Relaxed structures: Rb4HfSe4

Biaxial strain was applied to Rb4HfSe4 in the (001) plane. Positive strain is tensile. Indices refer to the conventional cell of the ordered crystal (I-42m). The atoms and the rest of the lattice relaxed, so that the only stress is the imposed one.

Rb4HfSe4 (I-42m), unstable to distortion according to a learned potential, relaxed in PBEsol (GPAW) (doubtful: two programs disagree under PBEsol):
{"group": "I-42m", "cell": {"a": 7.996, "c": 13.485}, "sites": [["Hf", "2a", 0, 0, 0], ["Rb", "4c", 0, 0.5, 0], ["Rb", "4e", 0, 0, 0.3023], ["Se", "8i", 0.1812, 0.1812, 0.8913]]}

Rb4HfSe4 (I-42m), +0.75% biaxial strain in the (001) plane, relaxed in HSE06 (VASP) (doubtful: two programs disagree under PBEsol):
{"group": "I-42m", "cell": {"a": 8.175, "c": 13.877}, "sites": [["Hf", "2a", 0, 0, 0], ["Rb", "4c", 0, 0.5, 0], ["Rb", "4e", 0, 0, 0.2963], ["Se", "8i", 0.1779, 0.1779, 0.895]]}

Rb4HfSe4 (I-42m), +0.75% biaxial strain in the (001) plane, relaxed in PBEsol (GPAW) (doubtful: two programs disagree under PBEsol):
{"group": "I-42m", "cell": {"a": 8.055, "c": 13.418}, "sites": [["Hf", "2a", 0, 0, 0], ["Rb", "4c", 0, 0.5, 0], ["Rb", "4e", 0, 0, 0.3025], ["Se", "8i", 0.1807, 0.1807, 0.8916]]}

Rb4HfSe4 (I-42m), +0.75% biaxial strain in the (001) plane, relaxed in r2SCAN (VASP) (doubtful: two programs disagree under PBEsol):
{"group": "I-42m", "cell": {"a": 8.166, "c": 13.546}, "sites": [["Hf", "2a", 0, 0, 0], ["Rb", "4c", 0, 0.5, 0], ["Rb", "4e", 0, 0, 0.3036], ["Se", "8i", 0.1787, 0.1787, 0.8927]]}

Rb4HfSe4 (I-42m), +1.5% biaxial strain in the (001) plane, relaxed in HSE06 (VASP) (doubtful: two programs disagree under PBEsol):
{"group": "I-42m", "cell": {"a": 8.236, "c": 13.826}, "sites": [["Hf", "2a", 0, 0, 0], ["Rb", "4c", 0, 0.5, 0], ["Rb", "4e", 0, 0, 0.2962], ["Se", "8i", 0.1773, 0.1773, 0.8954]]}

Rb4HfSe4 (I-42m), +1.5% biaxial strain in the (001) plane, relaxed in PBEsol (GPAW) (doubtful: two programs disagree under PBEsol):
{"group": "I-42m", "cell": {"a": 8.115, "c": 13.356}, "sites": [["Hf", "2a", 0, 0, 0], ["Rb", "4c", 0, 0.5, 0], ["Rb", "4e", 0, 0, 0.3026], ["Se", "8i", 0.1801, 0.1801, 0.892]]}

Rb4HfSe4 (I-42m), +1.5% biaxial strain in the (001) plane, relaxed in r2SCAN (VASP) (doubtful: two programs disagree under PBEsol):
{"group": "I-42m", "cell": {"a": 8.227, "c": 13.489}, "sites": [["Hf", "2a", 0, 0, 0], ["Rb", "4c", 0, 0.5, 0], ["Rb", "4e", 0, 0, 0.3037], ["Se", "8i", 0.1781, 0.1781, 0.893]]}

Rb4HfSe4 (I-42m), +2.25% biaxial strain in the (001) plane, relaxed in HSE06 (VASP) (doubtful: two programs disagree under PBEsol):
{"group": "I-42m", "cell": {"a": 8.296, "c": 13.79}, "sites": [["Hf", "2a", 0, 0, 0], ["Rb", "4c", 0, 0.5, 0], ["Rb", "4e", 0, 0, 0.2959], ["Se", "8i", 0.1766, 0.1766, 0.8957]]}

Rb4HfSe4 (I-42m), +2.25% biaxial strain in the (001) plane, relaxed in PBEsol (GPAW) (doubtful: two programs disagree under PBEsol):
{"group": "I-42m", "cell": {"a": 8.175, "c": 13.297}, "sites": [["Hf", "2a", 0, 0, 0], ["Rb", "4c", 0, 0.5, 0], ["Rb", "4e", 0, 0, 0.3027], ["Se", "8i", 0.1796, 0.1796, 0.8923]]}

Rb4HfSe4 (I-42m), +2.25% biaxial strain in the (001) plane, relaxed in r2SCAN (VASP) (doubtful: two programs disagree under PBEsol):
{"group": "I-42m", "cell": {"a": 8.287, "c": 13.437}, "sites": [["Hf", "2a", 0, 0, 0], ["Rb", "4c", 0, 0.5, 0], ["Rb", "4e", 0, 0, 0.3037], ["Se", "8i", 0.1775, 0.1775, 0.8933]]}

Rb4HfSe4 (I-42m), +2.25% biaxial strain in the (001) plane, other dimensions held, relaxed in HSE06 (VASP) (doubtful: two programs disagree under PBEsol):
{"group": "I-42m", "cell": {"a": 8.296, "c": 13.92}, "sites": [["Hf", "2a", 0, 0, 0], ["Rb", "4c", 0, 0.5, 0], ["Rb", "4e", 0, 0, 0.2937], ["Se", "8i", 0.1764, 0.1764, 0.8965]]}

Rb4HfSe4 (I-42m), +2.25% biaxial strain in the (001) plane, other dimensions held, relaxed in PBEsol (GPAW) (doubtful: two programs disagree under PBEsol):
{"group": "I-42m", "cell": {"a": 8.175, "c": 13.481}, "sites": [["Hf", "2a", 0, 0, 0], ["Rb", "4c", 0, 0.5, 0], ["Rb", "4e", 0, 0, 0.2996], ["Se", "8i", 0.1792, 0.1792, 0.8933]]}

Rb4HfSe4 (I-42m), +2.25% biaxial strain in the (001) plane, other dimensions held, relaxed in r2SCAN (VASP) (doubtful: two programs disagree under PBEsol):
{"group": "I-42m", "cell": {"a": 8.287, "c": 13.611}, "sites": [["Hf", "2a", 0, 0, 0], ["Rb", "4c", 0, 0.5, 0], ["Rb", "4e", 0, 0, 0.3008], ["Se", "8i", 0.1772, 0.1772, 0.8943]]}
